Relaxed structures from a DFT study of the Mo adatom on Al/Mo-terminated A15 Mo3Al(100)

They can include metastable forms and reference structures, such as a clean host or a free molecule. Learned potentials proposed many of the starting structures, and made any amorphous part.

A slab (Al16Mo49), relaxed in r2SCAN with the first 20 atoms held:
65
Lattice="9.8923 0 0 0 9.8923 0 0 0 24" pbc="T T F"
Mo 0 2.473 6.5
Mo 4.946 2.473 6.5
Mo 0 7.419 6.5
Mo 4.946 7.419 6.5
Mo 1.236 0 7.736
Mo 3.71 0 7.736
Mo 6.183 0 7.736
Mo 8.656 0 7.736
Al 2.473 2.473 7.736
Al 7.419 2.473 7.736
Mo 1.236 4.946 7.736
Mo 3.71 4.946 7.736
Mo 6.183 4.946 7.736
Mo 8.656 4.946 7.736
Al 2.473 7.419 7.736
Al 7.419 7.419 7.736
Mo 0 2.473 8.973
Mo 4.946 2.473 8.973
Mo 0 7.419 8.973
Mo 4.946 7.419 8.973
Al 4.946 0.002 10.198
Mo 2.481 1.232 10.176
Mo 7.411 1.232 10.175
Mo 2.481 3.714 10.176
Mo 7.411 3.715 10.175
Al 0 4.948 10.179
Al 4.946 4.944 10.198
Mo 2.474 6.178 10.177
Mo 7.418 6.178 10.177
Mo 2.474 8.66 10.177
Mo 7.418 8.66 10.178
Al 0 9.89 10.179
Mo 0.002 2.473 11.424
Mo 4.946 2.473 11.5
Mo 0 7.419 11.48
Mo 4.946 7.419 11.497
Al 2.49 2.473 12.631
Al 7.403 2.473 12.63
Al 2.466 7.419 12.62
Al 7.426 7.419 12.621
Mo 1.225 0.02 12.652
Mo 8.668 0.019 12.652
Mo 1.225 4.926 12.652
Mo 8.668 4.927 12.652
Mo 3.72 4.957 12.676
Mo 6.174 4.957 12.676
Mo 3.72 9.882 12.676
Mo 6.174 9.882 12.676
Mo 0 2.473 13.913
Mo 4.949 2.473 14.038
Mo 0 7.419 13.986
Mo 4.943 7.42 14.041
Mo 2.414 1.212 14.992
Mo 7.478 1.212 14.991
Mo 2.415 3.734 14.991
Mo 7.477 3.733 14.991
Mo 2.494 6.162 14.957
Mo 7.4 6.158 14.956
Mo 2.495 8.677 14.957
Mo 7.399 8.68 14.956
Al 4.947 0.028 15.23
Al 4.946 4.919 15.23
Al 0 5.008 15.22
Al 0 9.829 15.22
Mo 0.047 2.473 16.213

A slab (Al16Mo49), relaxed in r2SCAN with the first 20 atoms held:
65
Lattice="9.8923 0 0 0 9.8923 0 0 0 24" pbc="T T F"
Mo 0 2.473 6.5
Mo 4.946 2.473 6.5
Mo 0 7.419 6.5
Mo 4.946 7.419 6.5
Mo 1.236 0 7.736
Mo 3.71 0 7.736
Mo 6.183 0 7.736
Mo 8.656 0 7.736
Al 2.473 2.473 7.736
Al 7.419 2.473 7.736
Mo 1.236 4.946 7.736
Mo 3.71 4.946 7.736
Mo 6.183 4.946 7.736
Mo 8.656 4.946 7.736
Al 2.473 7.419 7.736
Al 7.419 7.419 7.736
Mo 0 2.473 8.973
Mo 4.946 2.473 8.973
Mo 0 7.419 8.973
Mo 4.946 7.419 8.973
Al 0 0.007 10.174
Mo 2.478 1.231 10.175
Mo 7.414 1.232 10.175
Mo 2.48 3.71 10.175
Mo 7.412 3.71 10.175
Al 0 4.936 10.178
Al 4.946 4.947 10.194
Mo 2.477 6.181 10.176
Mo 7.415 6.181 10.176
Mo 2.477 8.661 10.176
Mo 7.415 8.661 10.176
Al 4.946 9.89 10.194
Mo 0 7.419 11.44
Mo 0 2.467 11.485
Mo 4.946 2.472 11.498
Mo 4.946 7.418 11.509
Al 2.472 2.478 12.616
Al 7.42 2.478 12.616
Mo 1.226 4.954 12.638
Mo 8.665 4.954 12.638
Al 2.494 7.423 12.632
Al 7.397 7.423 12.632
Mo 1.231 9.889 12.646
Mo 8.661 9.889 12.647
Mo 3.724 0.01 12.671
Mo 6.167 0.01 12.671
Mo 3.721 4.945 12.668
Mo 6.17 4.945 12.668
Mo -0.001 7.407 13.827
Mo -0.001 2.438 14.006
Mo 4.945 2.464 14.046
Mo 4.946 7.388 14.038
Mo 2.475 3.732 14.947
Mo 7.417 3.732 14.947
Mo 2.499 1.222 14.966
Mo 7.392 1.222 14.966
Mo 2.43 6.168 14.988
Mo 7.461 6.168 14.988
Mo 2.35 8.688 15.021
Mo 7.541 8.688 15.021
Al -0.001 4.934 15.193
Al 4.946 4.946 15.231
Al 4.945 9.841 15.242
Mo -0.001 0.076 15.284
Al -0.001 7.501 16.371

A slab (Al16Mo49), relaxed in r2SCAN with the first 20 atoms held:
65
Lattice="9.8923 0 0 0 9.8923 0 0 0 24" pbc="T T F"
Mo 0 2.473 6.5
Mo 4.946 2.473 6.5
Mo 0 7.419 6.5
Mo 4.946 7.419 6.5
Mo 1.236 0 7.736
Mo 3.71 0 7.736
Mo 6.183 0 7.736
Mo 8.656 0 7.736
Al 2.473 2.473 7.736
Al 7.419 2.473 7.736
Mo 1.236 4.946 7.736
Mo 3.71 4.946 7.736
Mo 6.183 4.946 7.736
Mo 8.656 4.946 7.736
Al 2.473 7.419 7.736
Al 7.419 7.419 7.736
Mo 0 2.473 8.973
Mo 4.946 2.473 8.973
Mo 0 7.419 8.973
Mo 4.946 7.419 8.973
Al 0 0 10.18
Al 4.947 0 10.18
Mo 2.473 1.234 10.166
Mo 7.419 1.231 10.171
Mo 2.473 3.712 10.176
Mo 7.419 3.716 10.177
Al 0.003 4.946 10.194
Al 4.944 4.946 10.194
Mo 2.473 6.179 10.176
Mo 7.419 6.176 10.177
Mo 2.473 8.658 10.166
Mo 7.419 8.661 10.171
Mo 0.004 2.469 11.486
Mo 4.942 2.469 11.485
Mo 0.004 7.422 11.485
Mo 4.942 7.422 11.486
Mo 3.726 -0.001 12.64
Mo 6.176 0 12.639
Mo 8.663 0 12.639
Al 2.473 2.44 12.598
Al 7.419 2.475 12.612
Al 7.419 7.416 12.612
Al 2.473 7.451 12.597
Mo 1.22 9.891 12.64
Mo 1.218 4.945 12.671
Mo 3.728 4.946 12.671
Mo 6.17 4.946 12.678
Mo 8.669 4.946 12.678
Mo 4.967 2.479 13.982
Mo 9.872 2.477 13.982
Mo 4.966 7.415 13.983
Mo 9.872 7.413 13.982
Mo 7.419 1.22 14.942
Mo 2.475 3.634 14.942
Mo 2.471 6.257 14.941
Mo 7.419 8.672 14.942
Mo 2.471 1.153 14.977
Mo 7.42 3.733 14.957
Mo 7.419 6.158 14.957
Mo 2.475 8.737 14.976
Al 4.969 0.001 15.184
Al 9.87 9.891 15.184
Al 0.055 4.945 15.32
Al 4.891 4.947 15.32
Mo 2.473 4.945 16.872

A slab (Al16Mo49), relaxed in r2SCAN with the first 20 atoms held:
65
Lattice="9.8923 0 0 0 9.8923 0 0 0 24" pbc="T T F"
Mo 0 2.473 6.5
Mo 4.946 2.473 6.5
Mo 0 7.419 6.5
Mo 4.946 7.419 6.5
Mo 1.236 0 7.736
Mo 3.71 0 7.736
Mo 6.183 0 7.736
Mo 8.656 0 7.736
Al 2.473 2.473 7.736
Al 7.419 2.473 7.736
Mo 1.236 4.946 7.736
Mo 3.71 4.946 7.736
Mo 6.183 4.946 7.736
Mo 8.656 4.946 7.736
Al 2.473 7.419 7.736
Al 7.419 7.419 7.736
Mo 0 2.473 8.973
Mo 4.946 2.473 8.973
Mo 0 7.419 8.973
Mo 4.946 7.419 8.973
Al 0.001 0 10.174
Al 4.945 0 10.174
Mo 2.475 1.231 10.17
Mo 7.418 1.233 10.174
Mo 2.475 3.711 10.174
Mo 7.416 3.711 10.175
Al 4.946 4.946 10.185
Al 9.891 4.946 10.184
Mo 2.475 6.18 10.173
Mo 7.416 6.18 10.176
Mo 2.476 8.661 10.17
Mo 7.418 8.658 10.174
Mo 4.951 2.471 11.492
Mo 9.891 2.465 11.487
Mo 4.951 7.42 11.492
Mo 9.891 7.426 11.487
Mo 6.159 -0.001 12.62
Al 2.475 2.476 12.613
Al 7.42 2.483 12.621
Mo 1.231 4.946 12.644
Mo 8.665 4.946 12.649
Al 2.475 7.415 12.613
Al 7.421 7.408 12.621
Mo 1.235 9.891 12.646
Mo 8.658 9.891 12.639
Mo 3.724 0 12.65
Mo 3.722 4.946 12.654
Mo 6.173 4.946 12.656
Mo 0.002 2.446 14.009
Mo 4.943 2.478 14.019
Mo 0.003 7.439 14.01
Mo 4.944 7.416 14.019
Mo 2.477 3.724 14.943
Mo 2.474 6.164 14.942
Mo 2.509 1.217 14.953
Mo 7.427 1.236 14.96
Mo 7.429 3.741 14.977
Mo 7.431 6.148 14.976
Mo 2.511 8.674 14.953
Mo 7.428 8.656 14.962
Al 4.973 0.002 15.235
Al 0.012 4.943 15.196
Al 4.945 4.947 15.216
Mo 0.041 9.888 15.206
Al 7.949 0.005 17.205
